Relaxed structures: F-43m BP(110) on Pnma GdScO3(001)

3 cells of BP(110) on 1 of GdScO3(001), with [1-1-2] along [100]; the film is strained by +3.5% and +0.9% in the plane and −0.6% along its normal. The learned potential PET-MAD placed the film on the substrate, for up to three pairs of terminations. DFT then relaxed up to 6 Å on each side of the interface, with the rest of the substrate held and the rest of the film rigid, and the same atoms of each slab alone.

The interface (42 B, 14 Gd, 42 O, 42 P and 14 Sc atoms), relaxed in r2SCAN+rVV10:
154
Lattice="5.7402 0 0 0 7.9097 0 0 0 53.76" pbc="T T F"
O 2.095 0.186 6.833
O 2.091 3.765 6.827
O 0.332 5.931 7.088
Gd 3.09 1.98 7.559
Sc 0.225 3.996 7.603
Gd 2.606 5.934 7.607
Sc 0.225 7.867 7.609
O 5.368 1.976 7.879
O 4.079 4.5 8.672
O 4.083 7.359 8.674
O 1.089 4.39 9.361
O 1.095 7.461 9.359
O 2.531 1.977 9.629
Gd 5.375 5.927 10.14
Sc 2.909 3.97 10.302
Sc 2.911 7.892 10.303
Gd 0.374 1.979 10.415
O 3.208 5.932 11.007
O 4.622 0.579 11.346
O 4.623 3.38 11.345
O 1.757 0.512 11.96
O 1.757 3.443 11.96
O 0.299 5.932 12.321
Gd 3.228 1.977 12.901
Sc 0 0 13.001
Sc 0 3.955 13.001
Gd 2.512 5.932 13.1
O 5.441 1.977 13.681
O 3.983 4.467 14.042
O 3.983 7.398 14.042
O 1.113 4.467 14.685
O 1.113 7.398 14.685
O 2.571 1.977 15.046
Gd 5.382 5.932 15.627
Sc 2.87 0 15.726
Sc 2.87 3.955 15.726
Gd 0.358 1.977 15.826
O 3.169 5.932 16.406
O 4.627 0.512 16.767
O 4.627 3.443 16.767
O 1.757 0.512 17.411
O 1.757 3.443 17.411
O 0.299 5.932 17.772
Gd 3.228 1.977 18.352
Sc 0 0 18.452
Sc 0 3.955 18.452
Gd 2.512 5.932 18.552
O 5.441 1.977 19.132
O 3.983 4.467 19.493
O 3.983 7.398 19.493
O 1.113 4.465 20.123
O 1.102 7.407 20.133
O 2.575 1.985 20.488
Sc 2.853 3.942 21.137
Gd 5.369 5.927 21.058
Sc 2.852 7.907 21.201
Gd 0.338 1.932 21.292
O 3.148 5.923 21.807
O 4.607 3.417 22.232
O 4.565 0.505 22.373
O 1.663 0.652 22.732
O 1.757 3.508 22.887
O 0.264 5.883 23.186
Gd 3.239 2.004 23.753
Sc 5.689 3.945 23.893
Gd 2.509 5.663 23.963
Sc 0.108 7.843 23.997
O 5.561 1.92 24.759
O 3.866 4.198 24.888
O 1.588 7.236 25.125
B 0.426 2.28 26.124
P 4.25 6.903 26.117
B 4.354 4.841 26.156
P 2.339 1.645 26.307
P 0.584 4.308 26.268
B 2.342 7.592 26.305
P 5.213 1.623 27.753
B 3.333 2.298 27.847
P 3.376 4.257 27.81
B 5.245 7.546 27.773
B 1.49 4.931 27.865
P 1.409 6.897 27.864
P 2.375 1.63 29.42
B 0.47 2.275 29.374
P 0.483 4.253 29.413
B 4.327 4.927 29.395
P 4.288 6.902 29.384
B 2.385 7.562 29.428
P 5.249 1.626 30.985
B 3.344 2.285 31.004
P 3.347 4.264 30.994
B 1.442 4.917 31.003
P 1.425 6.899 31.008
B 5.26 7.557 30.987
P 2.383 1.625 32.591
B 0.481 2.283 32.592
P 0.47 4.262 32.591
B 4.308 4.92 32.592
P 4.297 6.898 32.591
B 2.394 7.556 32.592
P 5.253 1.625 34.183
B 3.351 2.283 34.183
P 3.34 4.262 34.183
B 1.437 4.92 34.183
P 1.427 6.898 34.183
B 5.264 7.556 34.183
P 2.383 1.625 35.774
B 0.481 2.283 35.774
P 0.47 4.262 35.774
B 4.308 4.92 35.774
P 4.297 6.898 35.774
B 2.394 7.556 35.774
P 5.253 1.625 37.365
B 3.351 2.283 37.366
P 3.34 4.262 37.365
B 1.437 4.92 37.366
P 1.427 6.898 37.365
B 5.264 7.556 37.366
P 2.383 1.625 38.956
B 0.481 2.283 38.957
P 0.47 4.262 38.956
B 4.308 4.92 38.957
P 4.297 6.898 38.956
B 2.394 7.556 38.957
P 5.253 1.625 40.548
B 3.351 2.283 40.548
P 3.34 4.262 40.548
B 1.437 4.92 40.548
P 1.427 6.898 40.548
B 5.264 7.556 40.548
P 2.383 1.625 42.139
B 0.481 2.283 42.14
P 0.47 4.262 42.139
B 4.308 4.92 42.14
P 4.297 6.898 42.139
B 2.394 7.556 42.14
P 5.254 1.629 43.729
B 3.353 2.287 43.726
P 3.34 4.265 43.729
B 1.439 4.923 43.726
P 1.427 6.902 43.729
B 5.266 7.56 43.726
P 2.34 1.604 45.326
B 0.473 2.281 45.335
P 0.426 4.241 45.326
B 4.3 4.917 45.335
P 4.253 6.877 45.326
B 2.387 7.554 45.335
B 3.522 2.424 46.555
B 1.609 5.06 46.555
B 5.436 7.697 46.555
P 5.246 1.651 47.005
P 3.332 4.288 47.005
P 1.419 6.925 47.005

The strained slab of F-43m BP(110) alone (42 B and 42 P atoms), relaxed in r2SCAN+rVV10:
84
Lattice="5.7402 0 0 0 7.9097 0 0 0 34.56" pbc="T T F"
P 2.376 1.647 6.847
P 0.463 4.283 6.847
P 4.29 6.92 6.846
B 0.653 2.423 7.298
B 4.48 5.06 7.298
B 2.567 7.696 7.298
P 5.205 1.595 8.514
B 3.341 2.275 8.517
P 3.292 4.232 8.514
B 1.428 4.911 8.516
P 1.378 6.869 8.514
B 5.255 7.548 8.516
P 2.375 1.618 10.109
B 0.477 2.279 10.117
P 0.462 4.254 10.108
B 4.304 4.916 10.117
P 4.289 6.891 10.109
B 2.39 7.552 10.118
P 5.243 1.615 11.705
B 3.339 2.273 11.706
P 3.33 4.252 11.705
B 1.425 4.909 11.706
P 1.416 6.888 11.705
B 5.252 7.546 11.706
P 2.375 1.618 13.299
B 0.473 2.275 13.3
P 0.462 4.254 13.299
B 4.3 4.912 13.3
P 4.289 6.891 13.299
B 2.386 7.549 13.3
P 5.245 1.618 14.891
B 3.343 2.275 14.891
P 3.332 4.254 14.891
B 1.43 4.912 14.891
P 1.419 6.891 14.891
B 5.256 7.549 14.891
P 2.375 1.618 16.482
B 0.473 2.275 16.483
P 0.462 4.254 16.482
B 4.3 4.912 16.483
P 4.289 6.891 16.482
B 2.386 7.549 16.483
P 5.245 1.618 18.073
B 3.343 2.275 18.074
P 3.332 4.254 18.073
B 1.43 4.912 18.074
P 1.419 6.891 18.073
B 5.256 7.549 18.074
P 2.375 1.618 19.665
B 0.473 2.275 19.665
P 0.462 4.254 19.665
B 4.3 4.912 19.665
P 4.289 6.891 19.665
B 2.386 7.549 19.665
P 5.245 1.618 21.256
B 3.343 2.275 21.257
P 3.332 4.254 21.256
B 1.43 4.912 21.257
P 1.419 6.891 21.256
B 5.256 7.549 21.257
P 2.375 1.618 22.847
B 0.473 2.275 22.848
P 0.462 4.254 22.847
B 4.3 4.912 22.848
P 4.289 6.891 22.847
B 2.386 7.549 22.848
P 5.246 1.621 24.437
B 3.345 2.279 24.434
P 3.332 4.257 24.437
B 1.431 4.916 24.434
P 1.419 6.894 24.437
B 5.258 7.552 24.434
P 2.332 1.597 26.034
B 0.465 2.273 26.043
P 0.418 4.233 26.034
B 4.292 4.91 26.043
P 4.245 6.87 26.034
B 2.379 7.546 26.043
B 3.514 2.416 27.263
B 1.601 5.053 27.263
B 5.428 7.689 27.263
P 5.238 1.644 27.713
P 3.324 4.28 27.713
P 1.411 6.917 27.713
